Relaxed surfaces of Fe2GaV3O12 (P-1)

Miller indices refer to the conventional cell with roughly a = 6.7 Å, b = 8.0 Å, c = 9.2 Å, alpha = 96.7°, beta = 106.6°, gamma = 101.6°. A slab's termination, or an adsorbate's site, needn't be the most stable one. Unless it was free, the lattice is the bulk crystal's, which may come from another functional.

A (01-1) slab (8 Fe, 4 Ga, 48 O and 12 V atoms), relaxed in r2SCAN+U:
72
Lattice="6.6977 0 0 -2.432 10.7811 0 0 0 26.089" pbc="T T F"
O 0.368 5.092 7.276
O 4.19 1.038 7.431
O 3.389 9.478 7.424
O 2.319 3.159 7.535
O 3.457 5.753 7.511
O 0.431 1.119 7.696
Ga 5.357 5.505 7.878
V 5.64 0.314 8.031
Fe 2.344 1.184 8.046
V 1.94 4.708 7.962
O -1.29 7.374 7.975
Fe 3.368 7.747 8.081
O 1.449 7.631 8.239
O -0.094 9.957 8.34
V 0.015 8.352 8.764
O 5.243 4.348 9.276
O 1.819 4.737 9.634
O 5.409 0.218 9.705
O 2.478 1.656 9.901
O 3.66 7.75 9.951
O -0.107 8.175 10.46
V 5.296 4.147 10.971
O 5.54 2.541 11.353
V 2.117 1.437 11.516
Fe 5.519 0.563 11.57
O 3.849 4.713 11.6
Fe 1.929 4.808 11.599
O -0.102 5.196 11.623
V 3.3 7.84 11.578
O 0.785 0.436 11.674
O 1.884 6.794 11.82
Ga -0.095 7.078 11.942
O 2.875 9.388 11.932
O 1.776 2.987 12.248
O 3.558 0.718 12.267
O 4.762 7.335 12.427
O 5.661 0.701 13.66
O 1.95 5.049 13.84
O 0.168 7.317 13.821
Ga 3.821 0.957 14.146
O -1.581 9.429 14.155
O 1.842 1.241 14.269
O 2.941 7.599 14.414
V 0.426 0.196 14.509
O 3.828 2.839 14.465
Fe 1.797 3.227 14.489
O -0.123 3.322 14.488
Fe 4.905 7.473 14.517
V 1.609 6.599 14.572
O 4.884 5.495 14.734
V 5.127 3.889 15.117
O 1.401 10.642 15.627
O 0.066 0.286 16.136
O 1.247 6.381 16.187
O -1.684 7.818 16.382
O 1.906 3.3 16.454
O 5.181 3.689 16.811
V 1.279 10.466 17.323
O 1.388 8.861 17.748
O 2.276 0.406 17.847
Fe 0.357 0.289 18.005
Fe 1.381 6.853 18.042
O 5.015 0.663 18.111
V 1.786 3.329 18.125
V 4.784 7.722 18.056
Ga 5.066 2.532 18.21
O 3.294 6.918 18.392
O 0.269 2.284 18.576
O 1.407 4.878 18.553
O -0.464 6.999 18.657
O -2.095 9.34 18.663
O 3.358 2.944 18.811

A (001) slab (8 Fe, 4 Ga, 48 O and 12 V atoms), relaxed in r2SCAN+U:
72
Lattice="6.6977 0 0 -1.602 7.8516 0 0 0 30.9811" pbc="T T F"
O 2.63 6.189 7.225
O 4.5 1.442 7.262
O 2.59 3.337 7.379
O 1.484 0.937 7.84
Fe 6.238 1.396 7.866
V 3.005 1.972 8.033
V 3.035 6.558 8.706
O 4.569 7.555 8.726
O -0.415 2.831 9.008
O -0.265 5.58 9.197
Ga -0.251 7.414 9.199
O 1.68 7.494 9.446
O 3.356 5.16 9.602
O 3.284 2.263 9.773
V -0.22 4.134 10.076
O 1.258 0.467 10.874
Fe 3.165 3.838 10.938
O 1.227 3.992 10.882
Fe 3.33 0.692 11.164
O 5.206 4.123 11.305
O 5.247 0.572 11.367
V 0.016 0.46 12.174
O 3.19 2.231 12.372
O 1.443 7.082 12.413
O 3.182 4.917 12.651
Ga 5.142 4.994 13
O 5.17 6.83 13.025
O 0.196 1.74 13.245
V 1.774 5.745 13.347
O 0.31 4.743 13.443
V 3.495 2.498 14.083
O 4.902 3.578 14.251
Fe 0.174 3.1 14.693
O 3.919 1.09 14.848
O 2.122 3.13 14.809
O 2.203 6.253 14.852
O -0.116 1.783 16.133
O -0.002 4.471 16.128
O 0.079 7.594 16.171
Fe 2.027 7.624 16.287
O 3.997 7.146 16.729
V 0.308 0.374 16.897
O 1.891 5.981 17.537
V 0.427 4.98 17.633
O 3.607 1.133 17.735
O 3.728 3.895 17.956
Ga 3.756 5.731 17.98
O -0.981 5.807 18.329
O 0.613 0.641 18.608
O 0.758 3.643 18.567
V 3.787 2.413 18.806
O 5.254 2.3 19.613
O 3.693 6.602 19.675
Fe 0.473 2.18 19.816
Fe -0.964 6.887 20.042
O 2.545 2.406 20.106
O 0.974 6.733 20.098
V 2.421 6.59 20.904
O 0.519 0.609 21.208
O 5.543 5.564 21.378
O 0.521 3.23 21.534
Ga 2.452 3.31 21.781
O 2.466 5.144 21.783
O 4.218 0.041 21.972
O 4.329 3.169 22.254
V -0.834 4.166 22.274
V 0.798 0.901 22.947
Fe 4.263 1.477 23.114
O 2.319 1.935 23.14
O -0.389 7.387 23.602
O 6.001 1.43 23.718
O -0.429 4.535 23.754
